Relaxed structures from a DFT study of Zn at the Σ3 (112)[1-10] symmetric tilt grain boundary in fcc Cu

They can include metastable forms and reference structures, such as a clean host or a free molecule. Learned potentials proposed many of the starting structures, and made any amorphous part.

A periodic cell (Cu231Zn), relaxed in r2SCAN with the first 20 atoms held:
232
Lattice="5.0567 6.1932 0 -5.0567 6.1932 0 0 0 42.5377" pbc="T T T"
Cu 0 0.061 0.922
Cu -1.264 4.151 0.874
Cu 1.264 4.15 0.874
Cu -2.528 6.254 0.922
Cu 0 6.254 0.922
Cu 2.528 6.254 0.922
Cu -1.264 10.344 0.874
Cu 1.264 10.344 0.874
Cu -2.529 3.63 40.982
Cu 0 3.63 40.982
Cu 2.529 3.63 40.982
Cu 0 9.823 40.982
Cu -3.793 5.758 41.424
Cu -1.264 5.758 41.424
Cu 1.264 5.758 41.424
Cu 3.793 5.758 41.424
Cu -1.264 1.926 42.401
Cu 1.264 1.926 42.401
Cu -1.264 8.119 42.401
Cu 1.264 8.119 42.401
Cu 0.001 2.329 2.025
Cu -2.527 8.523 2.025
Cu 0.001 8.523 2.025
Cu 2.53 8.523 2.025
Cu -3.791 6.582 2.959
Cu -1.262 6.582 2.959
Cu 1.266 6.582 2.959
Cu 3.794 6.582 2.959
Cu -2.525 4.497 3.237
Cu 0.003 4.497 3.237
Cu 2.531 4.497 3.237
Cu 0.003 10.69 3.237
Cu -1.262 2.537 4.211
Cu 1.267 2.537 4.211
Cu -1.262 8.73 4.211
Cu 1.267 8.73 4.211
Cu 0.002 0.488 5.032
Cu -2.527 6.681 5.032
Cu 0.002 6.681 5.032
Cu 2.53 6.681 5.032
Cu -1.263 4.617 5.556
Cu 1.265 4.617 5.556
Cu -1.263 10.81 5.556
Cu 1.265 10.81 5.556
Cu 0.001 2.584 6.398
Cu -2.528 8.777 6.398
Cu 0.001 8.777 6.398
Cu 2.529 8.777 6.398
Cu -3.793 6.707 7.159
Cu -1.265 6.707 7.159
Cu 1.264 6.707 7.159
Cu 3.792 6.707 7.159
Cu -2.53 4.647 7.803
Cu -0.002 4.647 7.803
Cu 2.526 4.647 7.803
Cu -0.002 10.84 7.803
Cu -1.266 2.594 8.585
Cu 1.262 2.594 8.585
Cu -1.266 8.787 8.585
Cu 1.262 8.787 8.585
Cu -0.003 0.527 9.323
Cu -2.531 6.721 9.322
Cu -0.003 6.721 9.323
Cu 2.525 6.721 9.323
Cu -3.797 4.661 10.015
Cu -1.269 4.661 10.015
Cu 1.26 4.661 10.015
Cu 3.788 4.661 10.015
Cu -0.004 2.602 10.773
Cu -2.533 8.795 10.773
Cu -0.004 8.795 10.773
Cu 2.524 8.795 10.773
Cu -3.798 6.733 11.502
Cu -1.27 6.733 11.502
Cu 1.259 6.733 11.502
Cu 3.787 6.733 11.502
Cu -2.535 4.671 12.209
Cu -0.007 4.671 12.209
Cu 2.522 4.671 12.209
Cu -0.006 10.864 12.209
Cu -1.271 2.611 12.968
Cu 1.257 2.611 12.967
Cu -1.271 8.804 12.967
Cu 1.258 8.804 12.968
Cu -0.007 0.55 13.684
Cu -2.536 6.743 13.684
Cu -0.008 6.743 13.684
Cu 2.521 6.743 13.685
Cu -3.801 4.679 14.396
Cu -1.273 4.679 14.396
Cu 1.255 4.679 14.395
Cu 3.784 4.679 14.395
Cu -0.009 2.619 15.173
Cu -2.537 8.812 15.172
Cu -0.009 8.812 15.173
Cu 2.519 8.812 15.174
Cu -3.802 6.756 15.864
Cu -1.275 6.756 15.864
Cu 1.254 6.756 15.863
Cu 3.783 6.756 15.864
Cu -2.539 4.687 16.572
Cu -0.011 4.687 16.57
Cu 2.518 4.687 16.569
Cu -0.011 10.88 16.57
Cu -1.275 2.63 17.4
Cu 1.253 2.631 17.399
Cu -1.276 8.824 17.399
Cu 1.253 8.824 17.4
Cu -0.01 0.58 18.026
Cu -2.54 6.775 18.03
Cu -0.014 6.774 18.026
Cu 2.516 6.773 18.026
Cu -3.806 4.698 18.732
Cu -1.275 4.698 18.732
Cu 1.252 4.696 18.731
Cu 3.78 4.697 18.731
Cu -0.012 2.676 19.699
Cu -2.541 8.87 19.703
Cu -0.013 8.87 19.699
Cu 2.516 8.871 19.703
Cu 1.242 6.738 20.144
Cu 3.789 6.738 20.144
Cu -3.803 6.739 20.154
Cu -1.28 6.739 20.154
Cu -1.281 4.392 21.122
Cu 1.242 4.376 21.123
Cu -1.268 10.57 21.123
Cu 1.255 10.586 21.122
Cu -1.265 2.168 22.097
Cu 1.255 2.153 22.117
Cu -1.284 8.347 22.116
Cu 1.236 8.362 22.097
Cu -0.004 0.051 22.211
Cu -2.542 6.242 22.212
Cu -0.024 6.244 22.211
Zn 2.514 6.252 22.211
Cu -2.543 3.959 23.288
Cu -0.016 3.961 23.292
Cu 2.513 3.953 23.298
Cu -0.013 10.154 23.292
Cu -3.805 5.888 24.25
Cu -1.281 5.887 24.25
Cu 1.242 5.885 24.261
Cu 3.785 5.885 24.261
Cu -0.013 1.786 24.483
Cu -2.543 7.975 24.492
Cu -0.016 7.979 24.484
Cu 2.514 7.98 24.492
Cu -1.279 3.732 25.48
Cu 1.249 3.729 25.486
Cu -1.278 9.922 25.486
Cu 1.25 9.925 25.48
Cu -2.542 5.774 26.319
Cu -0.018 5.774 26.322
Cu 2.515 5.773 26.322
Cu -0.01 11.967 26.322
Cu -1.275 1.648 26.817
Cu 1.253 1.648 26.822
Cu -1.277 7.841 26.823
Cu 1.251 7.841 26.818
Cu -2.541 3.678 27.671
Cu -0.013 3.679 27.673
Cu 2.516 3.679 27.675
Cu -0.012 9.871 27.673
Cu -3.802 5.752 28.442
Cu -1.276 5.752 28.442
Cu 1.252 5.752 28.44
Cu 3.782 5.752 28.44
Cu -0.009 1.621 29.074
Cu -2.537 7.814 29.076
Cu -0.009 7.814 29.074
Cu 2.519 7.814 29.073
Cu -1.274 3.674 29.86
Cu 1.254 3.674 29.861
Cu -1.273 9.868 29.861
Cu 1.255 9.867 29.86
Cu -2.537 5.744 30.602
Cu -0.009 5.743 30.601
Cu 2.52 5.744 30.6
Cu -0.008 11.937 30.601
Cu -1.271 1.612 31.289
Cu 1.257 1.613 31.29
Cu -1.271 7.806 31.29
Cu 1.257 7.806 31.289
Cu -2.535 3.673 32.049
Cu -0.007 3.673 32.05
Cu 2.521 3.673 32.049
Cu -0.007 9.867 32.049
Cu -3.799 5.738 32.78
Cu -1.27 5.738 32.78
Cu 1.258 5.738 32.779
Cu 3.786 5.738 32.779
Cu -0.005 1.609 33.487
Cu -2.533 7.803 33.487
Cu -0.005 7.803 33.487
Cu 2.523 7.803 33.486
Cu -1.269 3.671 34.244
Cu 1.26 3.671 34.244
Cu -1.269 9.865 34.244
Cu 1.26 9.865 34.244
Cu -2.532 5.735 34.962
Cu -0.004 5.735 34.962
Cu 2.525 5.735 34.962
Cu -0.004 11.928 34.962
Cu -1.267 1.608 35.674
Cu 1.261 1.608 35.674
Cu -1.267 7.801 35.674
Cu 1.261 7.801 35.674
Cu -2.531 3.67 36.45
Cu -0.003 3.67 36.45
Cu 2.526 3.67 36.45
Cu -0.003 9.864 36.45
Cu -3.794 5.729 37.141
Cu -1.266 5.729 37.141
Cu 1.263 5.729 37.141
Cu 3.791 5.729 37.141
Cu -0.001 1.607 37.85
Cu -2.529 7.8 37.85
Cu -0.001 7.8 37.85
Cu 2.528 7.8 37.85
Cu -1.265 3.667 38.677
Cu 1.264 3.667 38.677
Cu -1.265 9.861 38.677
Cu 1.264 9.861 38.677
Cu -2.528 5.719 39.305
Cu 0 5.72 39.305
Cu 2.528 5.719 39.305
Cu 0 11.913 39.305
Cu -1.263 1.606 40.012
Cu 1.266 1.606 40.012
Cu -1.263 7.799 40.011
Cu 1.265 7.799 40.011

A periodic cell (Cu231Zn), relaxed in r2SCAN with the first 20 atoms held:
232
Lattice="5.0567 6.1932 0 -5.0567 6.1932 0 0 0 42.5377" pbc="T T T"
Cu 0 0.061 0.922
Cu -1.264 4.151 0.874
Cu 1.264 4.15 0.874
Cu -2.528 6.254 0.922
Cu 0 6.254 0.922
Cu 2.528 6.254 0.922
Cu -1.264 10.344 0.874
Cu 1.264 10.344 0.874
Cu -2.529 3.63 40.982
Cu 0 3.63 40.982
Cu 2.529 3.63 40.982
Cu 0 9.823 40.982
Cu -3.793 5.758 41.424
Cu -1.264 5.758 41.424
Cu 1.264 5.758 41.424
Cu 3.793 5.758 41.424
Cu -1.264 1.926 42.401
Cu 1.264 1.926 42.401
Cu -1.264 8.119 42.401
Cu 1.264 8.119 42.401
Cu 0.001 2.329 2.025
Cu -2.527 8.522 2.025
Cu 0.001 8.522 2.025
Cu 2.53 8.522 2.025
Cu -3.791 6.58 2.958
Cu -1.262 6.58 2.958
Cu 1.266 6.58 2.958
Cu 3.794 6.58 2.958
Cu -2.525 4.495 3.238
Cu 0.003 4.495 3.238
Cu 2.531 4.495 3.238
Cu 0.003 10.688 3.239
Cu -1.262 2.533 4.211
Cu 1.267 2.533 4.211
Cu -1.262 8.726 4.211
Cu 1.267 8.726 4.211
Cu 0.001 0.483 5.031
Cu -2.527 6.676 5.031
Cu 0.001 6.677 5.031
Cu 2.53 6.677 5.031
Cu -1.263 4.612 5.558
Cu 1.265 4.612 5.558
Cu -1.264 10.805 5.558
Cu 1.265 10.805 5.558
Cu 0.001 2.578 6.398
Cu -2.528 8.771 6.398
Cu 0.001 8.771 6.398
Cu 2.529 8.771 6.398
Cu -3.793 6.7 7.159
Cu -1.265 6.7 7.159
Cu 1.263 6.7 7.159
Cu 3.792 6.7 7.159
Cu -2.531 4.64 7.803
Cu -0.002 4.64 7.803
Cu 2.526 4.64 7.804
Cu -0.003 10.833 7.804
Cu -1.267 2.586 8.585
Cu 1.262 2.586 8.584
Cu -1.267 8.779 8.585
Cu 1.262 8.779 8.585
Cu -0.004 0.519 9.322
Cu -2.532 6.712 9.322
Cu -0.003 6.712 9.322
Cu 2.525 6.713 9.322
Cu -3.797 4.652 10.015
Cu -1.269 4.652 10.015
Cu 1.259 4.652 10.015
Cu 3.788 4.652 10.015
Cu -0.005 2.593 10.773
Cu -2.533 8.786 10.773
Cu -0.005 8.786 10.773
Cu 2.523 8.786 10.773
Cu -3.798 6.723 11.502
Cu -1.27 6.723 11.502
Cu 1.258 6.723 11.502
Cu 3.787 6.723 11.502
Cu -2.535 4.66 12.21
Cu -0.007 4.66 12.209
Cu 2.521 4.66 12.209
Cu -0.007 10.853 12.209
Cu -1.272 2.599 12.967
Cu 1.257 2.599 12.967
Cu -1.271 8.792 12.967
Cu 1.257 8.792 12.967
Cu -0.008 0.537 13.684
Cu -2.537 6.731 13.684
Cu -0.008 6.731 13.684
Cu 2.52 6.73 13.685
Cu -3.802 4.666 14.395
Cu -1.274 4.666 14.395
Cu 1.255 4.666 14.395
Cu 3.784 4.666 14.395
Cu -0.009 2.605 15.172
Cu -2.538 8.798 15.172
Cu -0.01 8.798 15.173
Cu 2.519 8.798 15.173
Cu -3.803 6.741 15.864
Cu -1.275 6.741 15.864
Cu 1.253 6.741 15.864
Cu 3.783 6.741 15.864
Cu -2.54 4.671 16.571
Cu -0.012 4.671 16.57
Cu 2.517 4.672 16.567
Cu -0.011 10.864 16.57
Cu -1.276 2.613 17.4
Cu 1.252 2.612 17.398
Cu -1.277 8.806 17.399
Cu 1.252 8.806 17.4
Cu -0.012 0.562 18.028
Cu -2.541 6.755 18.028
Cu -0.013 6.755 18.028
Cu 2.516 6.756 18.028
Cu -3.806 4.676 18.733
Cu -1.277 4.676 18.733
Cu 1.253 4.678 18.727
Cu 3.778 4.678 18.727
Cu -0.014 2.654 19.703
Cu -2.542 8.848 19.702
Cu -0.013 8.847 19.703
Cu 2.515 8.848 19.702
Cu -3.805 6.714 20.149
Cu -1.279 6.714 20.149
Cu 1.25 6.72 20.149
Cu 3.779 6.72 20.149
Cu -1.282 4.36 21.124
Cu 1.24 4.366 21.112
Cu -1.268 10.56 21.112
Cu 1.253 10.553 21.124
Cu -1.281 2.133 22.123
Cu 1.239 2.127 22.106
Cu -1.27 8.321 22.104
Cu 1.25 8.327 22.122
Cu -0.015 0.028 22.198
Cu -2.543 6.222 22.198
Cu -0.015 6.221 22.197
Cu 2.513 6.23 22.194
Cu -2.544 3.95 23.29
Cu -0.028 3.949 23.291
Zn 2.513 3.934 23.29
Cu -0.003 10.143 23.291
Cu -3.808 5.887 24.235
Cu -1.28 5.887 24.235
Cu 1.244 5.898 24.24
Cu 3.781 5.898 24.24
Cu -0.012 1.786 24.502
Cu -2.544 7.963 24.53
Cu -0.018 7.98 24.503
Cu 2.514 7.982 24.5
Cu -1.281 3.745 25.485
Cu 1.242 3.744 25.499
Cu -1.273 9.938 25.499
Cu 1.251 9.938 25.485
Cu -2.543 5.797 26.311
Cu -0.017 5.796 26.312
Cu 2.514 5.797 26.311
Cu -0.011 11.989 26.311
Cu -1.276 1.668 26.829
Cu 1.251 1.667 26.839
Cu -1.276 7.86 26.839
Cu 1.252 7.861 26.829
Cu -2.541 3.701 27.675
Cu -0.016 3.701 27.68
Cu 2.516 3.7 27.68
Cu -0.009 9.895 27.68
Cu -3.803 5.773 28.439
Cu -1.277 5.773 28.439
Cu 1.252 5.773 28.436
Cu 3.782 5.772 28.436
Cu -0.01 1.64 29.081
Cu -2.538 7.833 29.085
Cu -0.008 7.833 29.081
Cu 2.519 7.833 29.079
Cu -1.275 3.694 29.864
Cu 1.254 3.694 29.864
Cu -1.273 9.887 29.864
Cu 1.256 9.887 29.864
Cu -2.537 5.761 30.603
Cu -0.008 5.761 30.601
Cu 2.52 5.761 30.599
Cu -0.008 11.954 30.601
Cu -1.272 1.629 31.293
Cu 1.257 1.629 31.295
Cu -1.271 7.822 31.295
Cu 1.257 7.822 31.293
Cu -2.536 3.689 32.052
Cu -0.008 3.689 32.051
Cu 2.521 3.689 32.051
Cu -0.007 9.882 32.051
Cu -3.799 5.752 32.781
Cu -1.27 5.752 32.781
Cu 1.258 5.752 32.78
Cu 3.786 5.752 32.78
Cu -0.005 1.622 33.489
Cu -2.534 7.816 33.489
Cu -0.005 7.816 33.489
Cu 2.523 7.816 33.489
Cu -1.269 3.683 34.246
Cu 1.259 3.683 34.245
Cu -1.269 9.876 34.245
Cu 1.259 9.876 34.246
Cu -2.532 5.745 34.963
Cu -0.004 5.745 34.963
Cu 2.525 5.745 34.963
Cu -0.004 11.938 34.963
Cu -1.267 1.617 35.675
Cu 1.261 1.617 35.675
Cu -1.267 7.811 35.675
Cu 1.261 7.81 35.675
Cu -2.531 3.678 36.451
Cu -0.003 3.678 36.451
Cu 2.526 3.678 36.451
Cu -0.003 9.871 36.451
Cu -3.794 5.736 37.142
Cu -1.266 5.736 37.142
Cu 1.262 5.736 37.142
Cu 3.791 5.736 37.142
Cu -0.001 1.613 37.85
Cu -2.529 7.806 37.85
Cu -0.001 7.806 37.85
Cu 2.527 7.806 37.85
Cu -1.265 3.671 38.678
Cu 1.264 3.671 38.678
Cu -1.265 9.865 38.678
Cu 1.264 9.865 38.678
Cu -2.528 5.723 39.305
Cu 0 5.723 39.305
Cu 2.528 5.723 39.305
Cu 0 11.916 39.305
Cu -1.263 1.608 40.012
Cu 1.265 1.608 40.012
Cu -1.263 7.801 40.012
Cu 1.265 7.801 40.012

A periodic cell (Cu231Zn), relaxed in r2SCAN with the first 20 atoms held:
232
Lattice="5.0567 6.1932 0 -5.0567 6.1932 0 0 0 42.5377" pbc="T T T"
Cu 0 0.061 0.922
Cu -1.264 4.151 0.874
Cu 1.264 4.15 0.874
Cu -2.528 6.254 0.922
Cu 0 6.254 0.922
Cu 2.528 6.254 0.922
Cu -1.264 10.344 0.874
Cu 1.264 10.344 0.874
Cu -2.529 3.63 40.982
Cu 0 3.63 40.982
Cu 2.529 3.63 40.982
Cu 0 9.823 40.982
Cu -3.793 5.758 41.424
Cu -1.264 5.758 41.424
Cu 1.264 5.758 41.424
Cu 3.793 5.758 41.424
Cu -1.264 1.926 42.401
Cu 1.264 1.926 42.401
Cu -1.264 8.119 42.401
Cu 1.264 8.119 42.401
Cu 0.001 2.33 2.025
Cu -2.527 8.523 2.025
Cu 0.001 8.523 2.025
Cu 2.53 8.523 2.025
Cu -3.791 6.583 2.959
Cu -1.263 6.583 2.959
Cu 1.266 6.583 2.959
Cu 3.794 6.583 2.959
Cu -2.525 4.498 3.236
Cu 0.003 4.498 3.236
Cu 2.531 4.498 3.236
Cu 0.003 10.691 3.236
Cu -1.262 2.539 4.21
Cu 1.267 2.539 4.21
Cu -1.262 8.732 4.21
Cu 1.266 8.732 4.21
Cu 0.002 0.491 5.032
Cu -2.527 6.684 5.032
Cu 0.001 6.684 5.032
Cu 2.53 6.684 5.032
Cu -1.263 4.62 5.555
Cu 1.265 4.62 5.555
Cu -1.264 10.813 5.555
Cu 1.265 10.813 5.555
Cu 0.001 2.587 6.398
Cu -2.528 8.78 6.398
Cu 0 8.78 6.398
Cu 2.529 8.78 6.398
Cu -3.793 6.711 7.159
Cu -1.265 6.711 7.159
Cu 1.263 6.711 7.159
Cu 3.792 6.711 7.159
Cu -2.531 4.651 7.802
Cu -0.002 4.651 7.802
Cu 2.526 4.651 7.802
Cu -0.002 10.844 7.802
Cu -1.266 2.599 8.584
Cu 1.262 2.599 8.585
Cu -1.267 8.792 8.585
Cu 1.262 8.792 8.584
Cu -0.004 0.532 9.322
Cu -2.532 6.726 9.322
Cu -0.003 6.726 9.322
Cu 2.525 6.726 9.321
Cu -3.798 4.666 10.014
Cu -1.269 4.666 10.014
Cu 1.26 4.666 10.014
Cu 3.788 4.666 10.014
Cu -0.004 2.608 10.773
Cu -2.533 8.801 10.775
Cu -0.005 8.801 10.773
Cu 2.524 8.8 10.772
Cu -3.799 6.739 11.501
Cu -1.269 6.739 11.501
Cu 1.259 6.739 11.5
Cu 3.786 6.739 11.5
Cu -2.535 4.676 12.207
Cu -0.006 4.676 12.21
Cu 2.522 4.676 12.21
Cu -0.008 10.869 12.21
Cu -1.272 2.617 12.966
Cu 1.257 2.617 12.97
Cu -1.271 8.81 12.97
Cu 1.257 8.81 12.966
Cu -0.011 0.556 13.682
Cu -2.537 6.749 13.682
Cu -0.005 6.75 13.682
Cu 2.52 6.748 13.684
Cu -3.802 4.686 14.394
Cu -1.273 4.686 14.394
Cu 1.255 4.686 14.399
Cu 3.784 4.686 14.399
Cu -0.013 2.626 15.172
Cu -2.538 8.821 15.176
Cu -0.006 8.82 15.173
Cu 2.519 8.815 15.167
Cu -3.809 6.763 15.856
Cu -1.269 6.763 15.856
Cu 1.256 6.762 15.867
Cu 3.78 6.762 15.866
Cu -2.54 4.678 16.567
Cu -0.012 4.694 16.574
Cu 2.517 4.694 16.578
Cu -0.01 10.886 16.574
Cu -1.279 2.628 17.401
Cu 1.243 2.643 17.401
Cu -1.267 8.837 17.401
Cu 1.255 8.822 17.401
Cu -0.025 0.579 18.038
Zn -2.541 6.775 18.04
Cu 0 6.773 18.039
Cu 2.516 6.772 18.039
Cu -3.815 4.679 18.745
Cu -1.268 4.679 18.745
Cu 1.254 4.693 18.745
Cu 3.777 4.693 18.745
Cu -0.013 2.667 19.72
Cu -2.541 8.871 19.733
Cu -0.013 8.861 19.719
Cu 2.516 8.861 19.714
Cu -3.814 6.727 20.174
Cu -1.267 6.728 20.174
Cu 1.255 6.73 20.166
Cu 3.777 6.729 20.166
Cu -1.278 4.377 21.139
Cu 1.249 4.381 21.138
Cu -1.274 10.574 21.138
Cu 1.252 10.57 21.139
Cu -1.279 2.146 22.126
Cu 1.249 2.147 22.127
Cu -1.279 8.34 22.127
Cu 1.249 8.339 22.127
Cu -0.016 0.043 22.218
Cu -2.542 6.237 22.216
Cu -0.012 6.236 22.218
Cu 2.515 6.236 22.216
Cu -2.543 3.955 23.298
Cu -0.015 3.954 23.298
Cu 2.513 3.956 23.297
Cu -0.015 10.148 23.298
Cu -3.808 5.885 24.249
Cu -1.28 5.885 24.249
Cu 1.249 5.885 24.25
Cu 3.777 5.885 24.25
Cu -0.016 1.78 24.493
Cu -2.545 7.974 24.494
Cu -0.017 7.973 24.493
Cu 2.512 7.974 24.493
Cu -1.28 3.73 25.485
Cu 1.248 3.73 25.484
Cu -1.28 9.924 25.484
Cu 1.248 9.924 25.485
Cu -2.543 5.775 26.317
Cu -0.015 5.775 26.317
Cu 2.513 5.775 26.317
Cu -0.015 11.968 26.317
Cu -1.278 1.649 26.823
Cu 1.25 1.649 26.824
Cu -1.278 7.842 26.824
Cu 1.25 7.842 26.823
Cu -2.542 3.681 27.673
Cu -0.014 3.68 27.674
Cu 2.514 3.68 27.673
Cu -0.014 9.874 27.674
Cu -3.805 5.754 28.439
Cu -1.277 5.754 28.439
Cu 1.251 5.754 28.439
Cu 3.78 5.754 28.439
Cu -0.011 1.622 29.076
Cu -2.539 7.816 29.076
Cu -0.011 7.815 29.076
Cu 2.517 7.815 29.076
Cu -1.275 3.676 29.86
Cu 1.253 3.676 29.86
Cu -1.275 9.87 29.86
Cu 1.253 9.87 29.86
Cu -2.538 5.745 30.601
Cu -0.01 5.745 30.601
Cu 2.519 5.745 30.6
Cu -0.01 11.938 30.601
Cu -1.273 1.614 31.291
Cu 1.256 1.614 31.291
Cu -1.273 7.807 31.291
Cu 1.256 7.807 31.291
Cu -2.537 3.675 32.049
Cu -0.008 3.675 32.049
Cu 2.52 3.675 32.049
Cu -0.008 9.868 32.049
Cu -3.8 5.739 32.779
Cu -1.271 5.739 32.779
Cu 1.257 5.739 32.779
Cu 3.785 5.739 32.779
Cu -0.006 1.611 33.487
Cu -2.534 7.804 33.487
Cu -0.006 7.804 33.487
Cu 2.522 7.804 33.487
Cu -1.27 3.673 34.244
Cu 1.258 3.672 34.244
Cu -1.27 9.866 34.244
Cu 1.258 9.866 34.244
Cu -2.533 5.736 34.962
Cu -0.005 5.736 34.962
Cu 2.524 5.736 34.962
Cu -0.005 11.929 34.962
Cu -1.268 1.609 35.674
Cu 1.26 1.609 35.674
Cu -1.268 7.802 35.674
Cu 1.26 7.802 35.674
Cu -2.532 3.671 36.45
Cu -0.003 3.671 36.45
Cu 2.525 3.671 36.45
Cu -0.003 9.864 36.45
Cu -3.795 5.729 37.141
Cu -1.267 5.729 37.141
Cu 1.262 5.729 37.141
Cu 3.79 5.729 37.141
Cu -0.001 1.608 37.85
Cu -2.53 7.801 37.85
Cu -0.001 7.801 37.85
Cu 2.527 7.801 37.85
Cu -1.265 3.668 38.677
Cu 1.263 3.668 38.677
Cu -1.265 9.861 38.677
Cu 1.263 9.861 38.677
Cu -2.529 5.72 39.305
Cu 0 5.72 39.305
Cu 2.528 5.72 39.305
Cu 0 11.913 39.305
Cu -1.263 1.606 40.011
Cu 1.265 1.606 40.012
Cu -1.263 7.8 40.012
Cu 1.265 7.799 40.011
